Relaxed structures: Fm-3m Cu(111) on R-3 ScCl3(0001)

7 cells of Cu(111) on 1 of ScCl3(0001), with [2-31] along [1-210]; the film is strained by −4.9% and −4.9% in the plane and +2.9% along its normal. The learned potential PET-MAD placed the film on the substrate, for up to three pairs of terminations. DFT then relaxed up to 6 Å on each side of the interface, with the rest of the substrate held and the rest of the film rigid, and the same atoms of each slab alone.

The interface (24 Cl, 42 Cu and 8 Sc atoms), relaxed in r2SCAN+rVV10:
74
Lattice="6.3481 0 0 -3.174 5.4976 0 0 0 48" pbc="T T F"
Cl 4.307 0.133 7.027
Cl 1.132 1.699 7.027
Cl 4.08 3.667 7.027
Sc 6.345 0.001 8.444
Sc 3.17 1.834 8.445
Cl 2.043 0.128 9.855
Cl 5.213 1.708 9.858
Cl 2.257 3.662 9.857
Cl 0.92 1.835 12.927
Cl -2.046 3.783 12.927
Cl 1.125 5.378 12.927
Sc 0 0 14.34
Sc 0 3.665 14.341
Cl -0.92 1.831 15.754
Cl 2.049 3.785 15.754
Cl -1.129 5.379 15.754
Cl 4.094 0.002 18.796
Cl 1.128 1.951 18.796
Cl 4.299 3.545 18.796
Sc 3.174 1.833 20.21
Sc 0 3.665 20.209
Cl -1.125 1.953 21.624
Cl 2.046 3.547 21.624
Cl -0.92 5.496 21.624
Cl 4.289 0.112 24.569
Cl 1.112 1.72 24.568
Cl 4.095 3.667 24.57
Sc 6.338 0.001 25.968
Sc 3.164 1.834 25.968
Cl 2.033 0.127 27.388
Cl 5.207 1.708 27.389
Cl 2.248 3.667 27.386
Cu 1.246 0.475 30.521
Cu 5.324 1.26 30.506
Cu 0.79 2.831 30.541
Cu -1.476 3.617 30.545
Cu 2.605 4.4 30.521
Cu 0.338 5.186 30.542
Cu 3.058 2.046 30.552
Cu -0.116 0.211 32.632
Cu 3.968 0.997 32.647
Cu -0.571 2.566 32.649
Cu 1.697 1.78 32.651
Cu 3.51 3.354 32.653
Cu 1.245 4.136 32.651
Cu -1.022 4.925 32.654
Cu 2.609 0.727 34.763
Cu 0.341 1.511 34.759
Cu 4.422 2.298 34.763
Cu 2.154 3.082 34.764
Cu -0.113 3.868 34.764
Cu -2.381 4.655 34.761
Cu 1.702 5.439 34.759
Cu 1.259 0.484 36.887
Cu 5.34 1.269 36.887
Cu 3.073 2.055 36.887
Cu 0.806 2.84 36.887
Cu -1.461 3.626 36.887
Cu 2.62 4.411 36.887
Cu 0.352 5.196 36.887
Cu -0.11 0.223 38.981
Cu 3.971 1.008 38.981
Cu 1.704 1.794 38.981
Cu -0.563 2.579 38.981
Cu 3.518 3.365 38.981
Cu 1.25 4.15 38.981
Cu -1.017 4.935 38.981
Cu 2.611 0.748 41.085
Cu 0.344 1.533 41.085
Cu 4.425 2.318 41.085
Cu 2.158 3.104 41.085
Cu -0.11 3.889 41.085
Cu -2.377 4.674 41.085
Cu 1.704 5.46 41.085

The slab of R-3 ScCl3(0001) alone (24 Cl and 8 Sc atoms), relaxed in r2SCAN+rVV10:
32
Lattice="6.3481 0 0 -3.174 5.4976 0 0 0 33.6" pbc="T T F"
Cl 4.307 0.133 6.553
Cl 1.132 1.699 6.553
Cl 4.08 3.667 6.553
Sc 6.345 0.001 7.97
Sc 3.17 1.834 7.971
Cl 2.043 0.128 9.381
Cl 5.213 1.708 9.384
Cl 2.257 3.662 9.382
Cl 0.92 1.835 12.452
Cl -2.046 3.783 12.452
Cl 1.125 5.378 12.452
Sc 0 0 13.866
Sc 0 3.665 13.867
Cl -0.92 1.831 15.28
Cl 2.049 3.785 15.28
Cl -1.129 5.379 15.28
Cl 4.094 0.002 18.322
Cl 1.128 1.951 18.322
Cl 4.299 3.545 18.322
Sc 3.174 1.833 19.736
Sc 0 3.665 19.735
Cl -1.125 1.953 21.149
Cl 2.046 3.547 21.149
Cl -0.92 5.496 21.149
Cl 4.309 0.131 24.213
Cl 1.132 1.701 24.21
Cl 4.084 3.668 24.212
Sc 0.002 0.002 25.628
Sc 3.175 1.835 25.628
Cl 2.038 0.137 27.047
Cl 5.211 1.699 27.047
Cl 2.274 3.665 27.046

The strained slab of Fm-3m Cu(111) alone (42 Cu atoms), relaxed in r2SCAN+rVV10:
42
Lattice="6.3481 0 0 -3.174 5.4976 0 0 0 24" pbc="T T F"
Cu 1.238 0.47 6.69
Cu 5.319 1.256 6.69
Cu 3.051 2.041 6.69
Cu 0.784 2.827 6.69
Cu -1.483 3.612 6.69
Cu 2.598 4.397 6.69
Cu 0.331 5.183 6.69
Cu 6.226 0.206 8.809
Cu 3.959 0.992 8.809
Cu 1.692 1.777 8.809
Cu -0.575 2.562 8.809
Cu 3.505 3.348 8.809
Cu 1.238 4.133 8.809
Cu -1.029 4.918 8.809
Cu 2.6 0.724 10.924
Cu 0.333 1.509 10.924
Cu 4.414 2.294 10.924
Cu 2.146 3.08 10.924
Cu -0.121 3.865 10.924
Cu -2.388 4.651 10.924
Cu 1.693 5.436 10.924
Cu 1.246 0.474 13.045
Cu 5.326 1.259 13.045
Cu 3.059 2.045 13.045
Cu 0.792 2.83 13.045
Cu -1.475 3.615 13.045
Cu 2.606 4.401 13.045
Cu 0.339 5.186 13.045
Cu 6.224 0.213 15.14
Cu 3.957 0.998 15.14
Cu 1.69 1.784 15.14
Cu -0.577 2.569 15.14
Cu 3.504 3.354 15.14
Cu 1.236 4.14 15.14
Cu -1.031 4.925 15.14
Cu 2.597 0.737 17.243
Cu 0.33 1.523 17.243
Cu 4.411 2.308 17.243
Cu 2.144 3.093 17.243
Cu -0.124 3.879 17.243
Cu -2.391 4.664 17.243
Cu 1.69 5.45 17.243
